Relaxed structures from a DFT study of an adatom of O on free-standing monolayer SnO

They can include metastable forms and reference structures, such as a clean host or a free molecule. Learned potentials proposed many of the starting structures, and made any amorphous part.

A slab (O51Sn50, charge +2), relaxed in r2SCAN+rVV10:
101
Lattice="18.7767 0 0 0 18.7767 0 0 0 18" pbc="T T F"
Sn 2.35 16.712 7.357
Sn 16.428 17.079 7.356
Sn 16.914 1.973 7.828
Sn 1.869 13.046 7.828
O 0.004 16.894 7.824
Sn 2.067 1.952 7.86
Sn 16.709 13.068 7.863
Sn 5.657 1.888 7.97
Sn 12.946 1.996 7.999
Sn 9.29 5.712 7.971
Sn 5.41 5.798 8.041
Sn 13.367 9.221 8.043
Sn 9.49 9.304 7.971
Sn 5.837 13.023 8
Sn 13.119 13.132 7.972
Sn 5.976 16.715 7.976
Sn 12.8 17.081 7.975
Sn 9.208 1.998 8.058
Sn 13.284 5.513 8.052
Sn 5.496 9.505 8.051
Sn 9.57 13.022 8.059
Sn 17.092 5.544 8.201
Sn 1.843 5.724 8.197
Sn 16.932 9.297 8.198
Sn 1.686 9.479 8.201
Sn 9.388 16.899 8.16
O 16.701 15.39 8.676
O 2.078 18.405 8.673
O 1.823 15.082 8.771
O 3.995 16.642 8.849
O 14.782 17.152 8.845
O 16.956 18.708 8.765
O 15.063 1.868 8.9
O 3.721 13.15 8.898
O 11.284 5.616 9.027
O 7.496 9.4 9.027
O 13.043 15.147 9.045
O 5.733 18.651 9.044
O 3.775 1.722 9.145
O 1.943 3.685 9.137
O 5.477 3.82 9.075
O 7.294 5.812 9.112
O 11.484 9.206 9.115
O 13.3 11.2 9.076
O 16.831 11.335 9.14
O 15.001 13.299 9.147
O 9.257 0.103 9.225
O 0.315 1.583 9.152
O 11.054 2.062 9.195
O 9.189 3.942 9.226
O 9.39 7.508 9.249
O 9.589 11.075 9.226
O 7.726 12.957 9.2
O 18.459 13.434 9.156
O 9.521 14.92 9.225
O 12.953 0.227 9.261
O 7.371 1.981 9.308
O 17.154 3.51 9.272
O 13.151 3.707 9.342
O 15.233 5.402 9.303
O 13.355 7.305 9.253
O 5.423 7.713 9.252
O 3.547 9.618 9.302
O 5.631 11.31 9.343
O 1.626 11.512 9.274
O 11.405 13.039 9.31
O 5.828 14.793 9.261
Sn 18.654 15.407 9.288
Sn 0.125 18.386 9.285
O 3.65 5.725 9.442
O 16.997 7.406 9.357
O 1.781 7.617 9.355
O 15.126 9.294 9.444
O 7.612 16.778 9.433
O 11.165 17.021 9.434
O 0.099 5.546 9.536
O 18.679 9.477 9.534
Sn 14.954 15.259 10.113
Sn 3.823 18.538 10.113
Sn 14.95 0.074 10.157
Sn 3.83 14.943 10.159
Sn 11.343 7.407 10.333
Sn 7.436 7.609 10.332
Sn 7.447 0.031 10.436
Sn 15.093 3.571 10.393
Sn 3.763 3.72 10.394
Sn 7.333 3.93 10.359
Sn 11.142 3.882 10.379
Sn 7.638 11.134 10.38
Sn 11.444 11.089 10.36
Sn 15.013 11.3 10.396
Sn 3.688 11.447 10.393
Sn 11.33 14.99 10.437
Sn 11.108 0.195 10.47
Sn 0.166 3.556 10.472
Sn 15.108 7.346 10.528
Sn 3.669 7.673 10.526
Sn 18.611 11.466 10.473
Sn 7.672 14.827 10.471
Sn 0.001 7.511 10.644
O 0.001 16.898 10.595

A slab (O51Sn50), relaxed in r2SCAN+rVV10:
101
Lattice="18.7767 0 0 0 18.7767 0 0 0 18" pbc="T T F"
Sn 2.098 16.713 7.371
Sn 16.677 16.709 7.371
Sn 1.974 1.869 7.514
Sn 16.798 1.871 7.516
O -0.002 17.203 7.546
Sn 5.745 1.881 7.739
Sn 13.037 1.883 7.74
Sn 1.804 5.619 7.712
Sn 5.582 5.628 7.718
Sn 13.196 5.636 7.718
Sn 16.975 5.624 7.712
Sn 9.389 5.707 7.744
Sn 1.886 9.42 7.748
Sn 16.899 9.422 7.747
Sn 9.394 1.906 7.835
Sn 5.494 9.412 7.779
Sn 9.385 9.396 7.784
Sn 13.281 9.413 7.778
Sn 9.386 13.041 7.841
Sn 5.604 13.185 7.844
Sn 13.173 13.179 7.841
Sn 1.812 13.264 7.785
Sn 16.972 13.261 7.784
Sn 5.815 16.83 7.855
Sn 12.965 16.824 7.855
Sn 9.392 16.889 7.937
O 2.008 18.642 8.567
O 16.762 18.639 8.565
O 18.772 1.658 8.68
O 3.771 1.864 8.746
O 15.006 1.866 8.754
O 1.794 3.633 8.776
O 16.98 3.639 8.774
O 5.717 0.029 8.932
O 13.064 0.026 8.928
O 5.635 3.773 8.925
O 13.145 3.781 8.922
O 9.392 3.856 8.932
O 3.653 5.55 8.863
O 15.126 5.56 8.863
O 7.486 5.7 8.87
O 11.292 5.706 8.87
O 1.835 7.495 8.876
O 5.517 7.466 8.904
O 13.26 7.472 8.907
O 16.948 7.5 8.878
O 0.005 9.43 8.886
O 7.378 9.383 8.874
O 11.393 9.385 8.87
O 1.909 11.31 8.871
O 16.877 11.308 8.874
O 0.004 13.11 8.911
O 17.058 15.274 8.95
O 14.853 16.844 8.882
O 3.924 16.851 8.878
O 7.547 1.947 9.017
O 11.239 1.949 9.022
O 0.001 5.579 9.011
O 9.386 7.584 8.99
O 15.09 9.378 9.043
O 5.496 11.316 8.969
O 13.279 11.314 8.971
O 7.531 13.026 9.003
O 11.243 13.022 8.998
O 3.647 13.31 8.978
O 15.133 13.303 8.973
O 9.389 14.928 8.982
O 1.72 15.28 8.951
O 9.394 0.054 9.057
O 3.691 9.375 9.051
O 9.385 11.124 9.08
O 5.734 14.964 9.091
O 13.045 14.955 9.091
Sn 18.774 18.46 9.11
O 7.583 16.885 9.186
O 11.2 16.879 9.189
Sn -0.002 3.605 9.996
Sn 3.704 3.686 10.003
Sn 15.073 3.693 10.004
Sn 3.744 18.736 9.957
Sn 15.033 18.731 9.959
Sn 7.509 3.85 10.11
Sn 11.274 3.855 10.111
Sn 0.004 7.531 10.089
Sn 3.679 7.45 10.099
Sn 7.434 7.532 10.077
Sn 11.341 7.536 10.076
Sn 15.101 7.457 10.098
Sn 11.332 11.188 10.149
Sn 0.005 11.312 10.069
Sn 3.664 11.331 10.143
Sn 15.116 11.33 10.141
Sn 3.686 15.122 10.147
Sn 15.092 15.113 10.146
Sn 7.519 0.062 10.223
Sn 11.266 0.06 10.224
Sn 7.441 11.189 10.151
Sn 7.56 14.912 10.244
Sn 11.218 14.907 10.243
Sn 0 15.224 10.366
O 18.773 17.299 10.629

A slab (O51Sn50), relaxed in r2SCAN+rVV10:
101
Lattice="18.7767 0 0 0 18.7767 0 0 0 18" pbc="T T F"
Sn 16.767 2.082 7.139
Sn 16.532 16.843 7.347
Sn 12.882 2.066 7.411
Sn 13.075 5.607 7.516
Sn 17.081 5.618 7.488
Sn 2.052 5.685 7.549
Sn 5.577 9.596 7.547
Sn 16.729 12.991 7.523
Sn 1.743 13.215 7.504
Sn 1.944 16.798 7.512
Sn 2.052 1.809 7.589
Sn 5.527 5.63 7.629
Sn 9.116 5.676 7.58
Sn 13.164 9.182 7.554
Sn 16.959 9.273 7.576
Sn 9.339 9.367 7.565
Sn 1.886 9.497 7.56
Sn 9.6 13.126 7.64
Sn 13.193 13.063 7.641
Sn 5.725 13.236 7.583
Sn 5.65 1.664 7.74
Sn 9.279 1.905 7.678
Sn 5.821 16.799 7.687
Sn 9.567 16.869 7.705
Sn 13.185 17.074 7.678
O 14.921 2.391 7.994
O 16.799 0.313 8.333
O 18.446 16.871 8.324
O 12.948 0.26 8.516
O 11.066 5.695 8.547
O 16.628 14.972 8.476
O 2.069 3.707 8.566
O 17.186 3.666 8.556
O 15.163 5.542 8.565
O 5.522 7.675 8.598
O 3.679 13.276 8.573
O 0.219 5.628 8.69
O 2.014 7.592 8.68
O 11.245 9.192 8.675
O 15.068 9.166 8.705
O 7.428 9.535 8.713
O 13.165 11.029 8.699
O 16.867 11.123 8.747
O 1.782 11.418 8.712
O 7.689 13.15 8.699
O 18.578 13.178 8.678
O 13.266 15.014 8.749
O 1.708 15.07 8.732
O 3.839 16.761 8.655
O 5.518 3.589 8.772
O 9.135 3.872 8.782
O 12.99 3.903 8.833
O 13.155 7.328 8.828
O 17.052 7.412 8.763
O 9.155 7.525 8.788
O 0.072 9.383 8.785
O 3.726 9.622 8.763
O 9.508 11.207 8.768
O 5.627 11.475 8.824
O 9.47 18.759 8.824
O 3.703 1.559 8.905
O 0.372 1.748 8.864
O 7.489 1.788 8.945
O 11.071 2.092 8.855
O 7.225 5.673 8.91
O 11.443 13.049 8.918
O 14.98 12.959 8.879
O 5.748 14.952 8.929
O 9.616 14.965 8.86
O 7.694 16.785 8.879
O 11.419 16.911 8.921
O 3.805 5.656 8.952
O 15.07 17.059 8.977
O 5.736 18.583 8.953
O 1.777 18.263 9.056
Sn 18.588 18.657 9.348
Sn 15.029 3.68 9.656
Sn 18.525 15.084 9.738
Sn 0.126 3.709 9.829
Sn 11.38 0.163 9.948
Sn 11.104 3.927 9.934
Sn 15.097 7.318 9.884
Sn 11.168 7.415 9.884
Sn 0.137 7.482 9.908
Sn 7.325 7.631 9.925
Sn 3.783 7.668 9.925
Sn 15.003 11.045 9.934
Sn 11.349 11.089 9.937
Sn 7.567 11.331 9.925
Sn 18.722 11.298 9.908
Sn 3.696 11.466 9.892
Sn 3.729 14.979 9.9
Sn 15.032 14.98 9.946
Sn 3.74 3.695 9.979
Sn 7.37 3.757 10.023
Sn 7.697 14.925 10.018
Sn 11.46 15.003 10.033
Sn 15.518 0.056 10.136
Sn 3.773 18.507 10.056
Sn 7.645 18.671 10.078
O 17.433 18.346 10.861

A slab (O51Sn50), relaxed in r2SCAN+rVV10:
101
Lattice="18.7767 0 0 0 18.7767 0 0 0 18" pbc="T T F"
Sn 16.725 2.082 7.37
Sn 16.69 16.658 7.369
Sn 1.853 1.945 7.515
Sn 1.875 16.784 7.52
O 17.192 18.752 7.548
Sn 5.604 1.799 7.714
Sn 9.429 1.91 7.745
Sn 5.595 5.566 7.713
Sn 1.872 5.746 7.738
Sn 5.7 9.385 7.737
Sn 1.899 13.058 7.736
Sn 5.665 13.21 7.717
Sn 5.649 16.988 7.716
Sn 13.276 1.832 7.772
Sn 9.402 5.484 7.77
Sn 13.211 5.614 7.838
Sn 1.917 9.421 7.831
Sn 9.38 9.359 7.775
Sn 13.039 9.369 7.839
Sn 13.152 13.153 7.84
Sn 9.412 13.271 7.778
Sn 9.436 16.922 7.75
Sn 13.247 16.97 7.78
Sn 16.858 5.824 7.855
Sn 16.902 9.41 7.935
Sn 16.805 12.961 7.851
O 18.642 1.972 8.582
O 18.619 16.73 8.553
O 1.846 3.754 8.725
O 1.647 18.725 8.692
O 3.608 1.769 8.779
O 1.876 15.01 8.778
O 3.661 16.974 8.761
O 9.448 0.04 8.886
O 13.108 0.019 8.886
O 7.493 1.852 8.86
O 11.329 1.943 8.859
O 5.516 3.64 8.868
O 16.873 3.92 8.863
O 7.438 5.497 8.881
O 11.326 5.499 8.939
O 3.743 5.626 8.935
O 9.364 7.351 8.876
O 5.675 7.47 8.857
O 3.861 9.407 8.939
O 5.719 11.297 8.853
O 9.374 11.364 8.854
O 0.024 13.073 8.9
O 3.811 13.167 8.911
O 7.491 13.258 8.926
O 16.817 14.835 8.894
O 5.598 15.141 8.867
O 11.309 16.893 8.897
O 7.526 16.976 8.889
O 15.246 17.043 8.946
O 5.585 0.009 9.024
O 15.29 1.721 8.951
O 13.34 3.669 8.97
O 0.043 5.723 8.958
O 13.041 7.526 9.02
O 1.947 7.567 8.999
O 7.568 9.362 8.986
O 14.937 9.391 8.971
O 13.002 11.217 9
O 1.969 11.272 9.021
O 11.294 13.257 8.986
O 9.386 15.098 9.023
O 13.275 15.117 8.96
O 9.376 3.703 9.067
O 15.001 5.748 9.086
O 0.07 9.428 9.055
O 11.109 9.353 9.066
O 14.925 13.03 9.085
Sn 18.449 18.739 9.113
O 16.912 7.605 9.181
O 16.877 11.213 9.198
Sn 3.657 3.69 10.003
Sn 18.742 3.733 9.958
Sn 18.718 15.021 9.957
Sn 3.719 15.082 10.004
Sn 3.603 18.758 10
Sn 7.545 0.029 10.091
Sn 11.327 0.032 10.066
Sn 7.437 3.68 10.094
Sn 11.346 3.685 10.136
Sn 15.145 3.691 10.138
Sn 7.51 7.412 10.066
Sn 11.184 7.422 10.144
Sn 3.84 7.512 10.106
Sn 3.874 11.294 10.105
Sn 7.537 11.326 10.072
Sn 11.169 11.302 10.146
Sn 7.481 15.113 10.102
Sn 11.323 15.112 10.142
Sn 15.083 15.076 10.144
Sn 0.078 7.544 10.223
Sn 14.935 7.568 10.242
Sn 14.896 11.21 10.241
Sn 0.068 11.292 10.217
Sn 15.212 18.771 10.356
O 17.285 18.731 10.631

A slab (O51Sn50, charge +1, net moment 1 μB), relaxed in r2SCAN+rVV10:
101
Lattice="18.7767 0 0 0 18.7767 0 0 0 18" pbc="T T F"
Sn 16.572 16.634 7.322
Sn 2.19 16.666 7.323
Sn 1.825 1.848 7.56
Sn 16.92 1.86 7.562
Sn 2.016 13.188 7.641
Sn 16.79 13.165 7.645
Sn 5.603 1.927 7.679
Sn 13.197 1.935 7.673
Sn 9.413 2.042 7.727
Sn 5.41 5.593 7.717
Sn 9.392 5.605 7.686
Sn 13.373 5.64 7.717
Sn 9.37 9.191 7.679
Sn 5.534 9.32 7.718
Sn 13.229 9.342 7.722
Sn 9.373 13.043 7.744
Sn 5.821 13.123 7.704
Sn 12.947 13.088 7.711
Sn 12.882 16.912 7.697
Sn 5.902 16.957 7.7
Sn 1.729 5.688 7.786
Sn 17.045 5.717 7.788
Sn 1.86 9.528 7.788
Sn 16.955 9.543 7.79
Sn 9.4 17.04 7.809
O 18.767 16.619 7.967
O 1.899 18.477 8.51
O 16.836 18.458 8.494
O 0.02 13.285 8.627
O 7.361 5.592 8.733
O 11.425 5.622 8.734
O 14.793 16.801 8.706
O 3.977 16.852 8.692
O 3.591 1.783 8.763
O 15.175 1.789 8.794
O 7.481 2.049 8.823
O 11.344 2.057 8.84
O 1.676 3.634 8.773
O 17.071 3.66 8.761
O 7.43 9.188 8.819
O 11.309 9.203 8.804
O 9.361 11.025 8.833
O 3.933 13.243 8.814
O 14.859 13.201 8.797
O 5.896 15.046 8.823
O 9.384 15.042 8.805
O 12.881 14.992 8.833
O 5.676 0.104 8.896
O 13.115 0.077 8.853
O 9.416 0.241 8.948
O 18.745 1.527 8.875
O 5.428 3.732 8.928
O 13.368 3.77 8.901
O 5.427 7.427 8.908
O 13.342 7.475 8.925
O 1.782 7.626 8.894
O 17.02 7.655 8.906
O 5.687 11.22 8.853
O 13.073 11.211 8.895
O 1.956 11.471 8.934
O 1.995 15.1 8.851
O 16.79 15.065 8.853
O 9.407 3.879 9.009
O 3.504 5.58 8.995
O 15.272 5.633 9.004
O 9.378 7.357 8.97
O 3.701 9.457 8.994
O 15.095 9.482 8.963
O 0.027 9.638 9.017
O 16.869 11.468 8.961
O 7.621 13.037 9.028
O 11.123 13.014 9.018
O 11.174 17.021 9.085
O 7.626 17.052 9.078
O 18.775 5.671 9.17
Sn 18.755 18.311 9.207
Sn 0.003 15.21 9.677
Sn 3.734 18.683 9.902
Sn 15.035 18.66 9.897
Sn 3.573 3.654 10.046
Sn 15.198 3.687 10.046
Sn 11.38 3.858 10.048
Sn 7.413 7.388 10.029
Sn 11.348 7.412 10.03
Sn 14.834 15.029 9.99
Sn 3.946 15.075 9.987
Sn 7.535 0.201 10.118
Sn 11.285 0.186 10.113
Sn 18.762 3.677 10.1
Sn 7.428 3.839 10.05
Sn 3.635 7.526 10.128
Sn 15.15 7.567 10.129
Sn 7.532 11.088 10.058
Sn 11.204 11.081 10.063
Sn 3.844 11.367 10.079
Sn 14.951 11.361 10.084
Sn 0.026 11.546 10.071
Sn 7.624 15.014 10.114
Sn 11.146 14.99 10.116
Sn 0.014 7.677 10.182
O 18.758 17.051 10.678

A slab (O51Sn50, charge +1, net moment 1 μB), relaxed in r2SCAN+rVV10:
101
Lattice="18.7767 0 0 0 18.7767 0 0 0 18" pbc="T T F"
Sn 2.128 16.83 7.362
Sn 16.642 16.821 7.362
Sn 2.02 1.89 7.585
Sn 16.747 1.894 7.588
O 18.772 17.22 7.61
Sn 5.814 1.888 7.776
Sn 12.972 1.892 7.777
Sn 1.828 5.556 7.809
Sn 16.95 5.566 7.81
Sn 5.571 5.656 7.785
Sn 13.208 5.672 7.786
Sn 9.389 5.778 7.79
Sn 5.426 9.417 7.837
Sn 9.382 9.412 7.822
Sn 13.347 9.422 7.838
Sn 1.786 13.242 7.82
Sn 16.999 13.236 7.82
Sn 9.397 1.922 7.865
Sn 1.812 9.367 7.858
Sn 16.979 9.369 7.858
Sn 9.383 12.983 7.859
Sn 5.59 13.14 7.855
Sn 13.183 13.128 7.855
Sn 5.858 16.818 7.861
Sn 9.394 16.816 7.948
Sn 12.923 16.806 7.861
O 2.004 18.661 8.65
O 16.757 18.654 8.644
O 18.764 1.678 8.73
O 3.841 1.83 8.783
O 14.935 1.835 8.799
O 5.791 0.003 8.949
O 1.847 3.581 8.911
O 16.921 3.594 8.907
O 9.395 3.919 8.944
O 7.468 5.766 8.921
O 11.31 5.777 8.922
O 7.34 9.41 8.884
O 11.423 9.414 8.878
O 1.781 11.347 8.917
O 17.012 11.344 8.922
O 17.05 15.339 8.899
O 1.727 15.35 8.9
O 3.948 16.866 8.867
O 14.827 16.851 8.875
O 12.992 18.773 8.938
O 5.682 3.769 8.957
O 13.101 3.783 8.952
O 3.678 5.523 8.983
O 15.099 5.543 8.984
O 1.818 7.422 8.964
O 16.97 7.43 8.97
O 5.458 7.514 8.976
O 13.315 7.528 8.985
O 5.421 11.316 9.035
O 13.351 11.311 9.046
O 7.494 12.98 8.995
O 11.274 12.972 8.989
O 3.584 13.32 8.975
O 15.197 13.305 8.97
O 9.388 14.842 9.021
O 9.398 18.773 9.022
O 7.601 1.95 9.097
O 11.193 1.953 9.102
O 0.002 5.484 9.072
O 9.384 7.641 9.07
O 0.009 9.364 9.117
O 3.583 9.4 9.141
O 15.201 9.405 9.13
O 5.709 14.927 9.109
O 13.069 14.909 9.11
O 9.38 11.116 9.155
O 0.006 13.309 9.152
O 7.599 16.811 9.216
O 11.188 16.802 9.22
Sn 18.769 18.497 9.155
Sn 0 15.289 10.045
Sn 3.824 18.734 9.994
Sn 14.951 18.727 9.996
Sn 18.773 3.55 10.093
Sn 3.774 3.651 10.091
Sn 15.002 3.666 10.093
Sn 7.416 7.58 10.133
Sn 11.354 7.588 10.134
Sn 3.746 15.132 10.145
Sn 15.03 15.116 10.146
Sn 11.222 0.022 10.249
Sn 7.537 3.884 10.155
Sn 11.249 3.891 10.156
Sn 0.006 7.418 10.214
Sn 3.657 7.442 10.197
Sn 15.124 7.455 10.198
Sn 7.417 11.177 10.194
Sn 11.348 11.175 10.193
Sn 0.008 11.3 10.215
Sn 3.602 11.344 10.198
Sn 15.181 11.341 10.197
Sn 7.569 0.025 10.25
Sn 11.218 14.847 10.268
Sn 7.559 14.856 10.268
O 18.768 17.246 10.638

A slab (O51Sn50, charge +1, net moment 1 μB), relaxed in HSE06:
101
Lattice="18.8887 0 0 0 18.8887 0 0 0 18" pbc="T T F"
Sn 16.659 16.716 7.339
Sn 2.195 16.757 7.336
Sn 1.815 1.848 7.589
Sn 17.018 1.865 7.594
Sn 5.625 1.938 7.695
Sn 13.281 1.951 7.692
Sn 9.47 2.062 7.738
Sn 5.429 5.614 7.747
Sn 9.441 5.634 7.718
Sn 13.452 5.674 7.749
Sn 9.412 9.225 7.713
Sn 5.559 9.362 7.748
Sn 13.007 13.146 7.73
Sn 5.856 13.194 7.722
Sn 16.888 13.236 7.668
Sn 2.022 13.266 7.662
Sn 12.948 16.998 7.702
Sn 5.937 17.054 7.704
Sn 1.731 5.716 7.813
Sn 17.143 5.754 7.816
Sn 13.296 9.387 7.753
Sn 1.873 9.586 7.811
Sn 17.052 9.604 7.814
Sn 9.418 13.103 7.763
Sn 9.454 17.138 7.813
O 18.866 16.702 7.967
O 16.927 18.53 8.508
O 1.891 18.556 8.52
O 0.018 13.36 8.643
O 4.008 16.944 8.685
O 14.854 16.879 8.709
O 13.188 0.075 8.843
O 3.589 1.778 8.773
O 15.27 1.789 8.816
O 7.521 2.067 8.817
O 11.417 2.08 8.84
O 1.662 3.64 8.791
O 17.175 3.675 8.778
O 7.388 5.611 8.752
O 11.496 5.651 8.754
O 7.455 9.219 8.844
O 11.366 9.236 8.824
O 3.964 13.327 8.82
O 14.928 13.269 8.801
O 5.943 15.136 8.821
O 9.434 15.127 8.8
O 12.932 15.063 8.832
O 5.707 0.107 8.894
O 9.475 0.253 8.939
O 18.84 1.491 8.884
O 5.439 3.74 8.947
O 13.461 3.794 8.918
O 5.437 7.453 8.927
O 1.786 7.671 8.905
O 17.124 7.709 8.921
O 9.401 11.064 8.85
O 5.718 11.28 8.862
O 13.134 11.263 8.915
O 1.975 11.545 8.945
O 16.88 15.143 8.863
O 2.001 15.188 8.858
O 9.461 3.901 9.025
O 3.501 5.596 9.016
O 15.375 5.668 9.027
O 9.421 7.382 8.999
O 13.425 7.514 8.951
O 3.718 9.51 9.016
O 15.181 9.54 8.976
O 0.03 9.705 9.022
O 16.964 11.538 8.98
O 7.666 13.104 9.041
O 11.168 13.072 9.031
O 11.232 17.122 9.08
O 7.676 17.162 9.069
O 18.88 5.706 9.19
Sn 18.854 18.395 9.195
Sn 18.884 15.307 9.667
Sn 3.759 18.782 9.894
Sn 15.105 18.754 9.891
Sn 7.441 7.415 10.042
Sn 11.409 7.445 10.043
Sn 14.904 15.103 9.983
Sn 3.974 15.164 9.978
Sn 7.581 0.201 10.101
Sn 11.349 0.184 10.095
Sn 3.578 3.661 10.052
Sn 15.291 3.708 10.056
Sn 18.864 3.716 10.112
Sn 7.466 3.848 10.051
Sn 11.445 3.874 10.051
Sn 3.644 7.564 10.136
Sn 15.243 7.615 10.138
Sn 7.566 11.147 10.064
Sn 11.256 11.136 10.07
Sn 3.866 11.434 10.08
Sn 15.031 11.423 10.087
Sn 0.026 11.615 10.074
Sn 7.67 15.104 10.103
Sn 11.198 15.071 10.105
Sn 0.013 7.732 10.184
O 18.858 17.143 10.664

A slab (O51Sn50, charge +1, net moment 1 μB), relaxed in HSE06:
101
Lattice="18.8887 0 0 0 18.8887 0 0 0 18" pbc="T T F"
Sn 16.756 16.939 7.375
Sn 2.117 16.951 7.378
Sn 2.031 1.913 7.623
Sn 16.84 1.919 7.625
O 18.879 17.367 7.599
Sn 5.856 1.914 7.803
Sn 13.041 1.92 7.803
Sn 5.596 5.697 7.823
Sn 13.289 5.719 7.824
Sn 9.444 5.832 7.823
Sn 9.453 1.948 7.889
Sn 1.836 5.589 7.855
Sn 17.049 5.603 7.855
Sn 1.817 9.426 7.902
Sn 17.085 9.428 7.903
Sn 5.441 9.478 7.874
Sn 9.435 9.471 7.856
Sn 13.437 9.485 7.875
Sn 9.435 13.054 7.883
Sn 5.622 13.22 7.883
Sn 13.257 13.202 7.881
Sn 1.789 13.33 7.852
Sn 17.106 13.324 7.851
Sn 5.895 16.927 7.881
Sn 12.993 16.911 7.878
Sn 9.448 16.917 7.966
O 2.006 18.781 8.669
O 16.854 18.768 8.66
O 18.865 1.685 8.769
O 3.869 1.848 8.792
O 15.013 1.855 8.813
O 13.053 0.009 8.939
O 1.854 3.599 8.947
O 17.018 3.62 8.941
O 7.507 5.821 8.942
O 11.379 5.835 8.944
O 7.363 9.472 8.905
O 11.502 9.477 8.897
O 1.785 11.426 8.942
O 17.12 11.422 8.946
O 1.719 15.473 8.907
O 17.164 15.458 8.904
O 3.992 16.978 8.886
O 14.886 16.956 8.892
O 5.839 0.018 8.956
O 9.454 -0.001 9.027
O 5.721 3.799 8.986
O 13.171 3.818 8.977
O 9.45 3.968 8.958
O 3.695 5.549 9.017
O 15.189 5.577 9.017
O 1.827 7.465 8.998
O 17.073 7.475 9.008
O 5.471 7.563 9.001
O 13.407 7.584 9.013
O 7.539 13.049 9.012
O 11.332 13.037 9.003
O 3.591 13.422 8.99
O 15.298 13.403 8.982
O 9.441 14.926 9.024
O 7.659 1.977 9.116
O 11.248 1.981 9.121
O 0.001 5.517 9.106
O 9.436 7.705 9.101
O 5.433 11.396 9.057
O 13.444 11.389 9.07
O 5.748 15.012 9.125
O 13.135 14.986 9.125
O 0.01 9.423 9.152
O 3.591 9.463 9.18
O 15.303 9.47 9.166
O 9.43 11.17 9.181
O 0.006 13.41 9.182
O 7.646 16.912 9.225
O 11.25 16.9 9.228
Sn 18.874 18.62 9.156
Sn 18.885 15.409 10.041
Sn 15.024 18.839 9.995
Sn 3.856 18.851 9.995
Sn 18.88 3.578 10.119
Sn 3.801 3.673 10.108
Sn 15.082 3.693 10.109
Sn 7.451 7.636 10.146
Sn 11.424 7.647 10.148
Sn 3.78 15.234 10.147
Sn 15.102 15.213 10.147
Sn 7.621 0.031 10.249
Sn 11.283 0.026 10.246
Sn 7.587 3.919 10.166
Sn 11.31 3.927 10.165
Sn 0.006 7.464 10.239
Sn 3.672 7.491 10.22
Sn 15.217 7.507 10.221
Sn 7.458 11.246 10.204
Sn 11.409 11.243 10.203
Sn 0.007 11.385 10.232
Sn 3.615 11.421 10.213
Sn 15.277 11.42 10.211
Sn 7.607 14.948 10.269
Sn 11.277 14.936 10.267
O 18.877 17.365 10.625

A slab (O51Sn50), relaxed in HSE06:
101
Lattice="18.8887 0 0 0 18.8887 0 0 0 18" pbc="T T F"
Sn 2.091 16.789 7.384
Sn 16.775 16.762 7.385
Sn 1.934 1.867 7.532
Sn 16.914 1.875 7.538
O 18.874 17.251 7.557
Sn 5.577 5.627 7.746
Sn 1.785 5.681 7.732
Sn 13.314 5.677 7.748
Sn 17.097 5.713 7.734
Sn 5.731 1.909 7.755
Sn 13.175 1.914 7.756
Sn 9.471 1.953 7.85
Sn 9.447 5.705 7.775
Sn 5.543 9.44 7.807
Sn 9.424 9.393 7.819
Sn 1.935 9.516 7.768
Sn 13.329 9.46 7.811
Sn 16.988 9.531 7.772
Sn 1.871 13.332 7.789
Sn 17.046 13.315 7.794
Sn 9.423 13.121 7.881
Sn 13.181 13.247 7.874
Sn 5.695 13.28 7.873
Sn 13.029 16.92 7.872
Sn 5.862 16.964 7.871
Sn 9.453 17.052 7.955
O 1.987 18.71 8.57
O 16.853 18.686 8.557
O 18.85 1.613 8.713
O 17.117 3.686 8.737
O 3.722 1.873 8.752
O 15.15 1.878 8.792
O 1.733 3.657 8.751
O 0.019 13.131 8.826
O 13.175 0.04 8.913
O 5.723 0.071 8.947
O 13.296 3.822 8.946
O 3.615 5.569 8.879
O 15.271 5.629 8.891
O 7.507 5.682 8.865
O 11.387 5.716 8.867
O 5.526 7.456 8.919
O 13.351 7.505 8.94
O 1.847 7.587 8.879
O 17.065 7.62 8.892
O 7.406 9.376 8.916
O 11.44 9.392 8.901
O 0.027 9.559 8.863
O 1.994 11.402 8.898
O 16.943 11.396 8.931
O 3.969 16.95 8.882
O 14.907 16.901 8.899
O 7.575 1.99 8.975
O 11.364 1.996 8.999
O 5.607 3.78 8.969
O 9.465 3.872 8.989
O 9.43 7.567 9.021
O 5.577 11.383 8.96
O 13.292 11.375 8.993
O 3.74 13.412 8.975
O 15.158 13.373 8.959
O 9.435 15.072 8.959
O 1.748 15.348 8.966
O 17.141 15.317 8.964
O 9.471 0.129 9.084
O 18.884 5.67 9.054
O 3.755 9.434 9.08
O 15.147 9.459 9.051
O 9.415 11.133 9.078
O 7.614 13.111 9.086
O 11.237 13.09 9.067
O 13.055 15.033 9.102
O 5.831 15.089 9.089
Sn 18.865 18.533 9.094
O 11.264 17.03 9.201
O 7.641 17.064 9.193
Sn 3.742 18.84 9.949
Sn 3.662 3.699 10.004
Sn 15.217 3.735 10.007
Sn 18.869 3.668 9.997
Sn 15.131 18.811 9.951
Sn 7.533 3.856 10.114
Sn 11.385 3.877 10.114
Sn 3.69 7.495 10.105
Sn 7.458 7.516 10.086
Sn 11.41 7.541 10.089
Sn 15.205 7.537 10.109
Sn 0.013 7.646 10.087
Sn 0.024 11.411 10.058
Sn 3.747 11.411 10.146
Sn 15.154 11.408 10.15
Sn 3.738 15.217 10.138
Sn 15.146 15.169 10.142
Sn 7.561 0.119 10.214
Sn 11.364 0.102 10.213
Sn 7.494 11.227 10.167
Sn 11.352 11.225 10.167
Sn 11.244 15.026 10.25
Sn 7.632 15.054 10.25
Sn 0 15.319 10.362
O 18.865 17.378 10.616
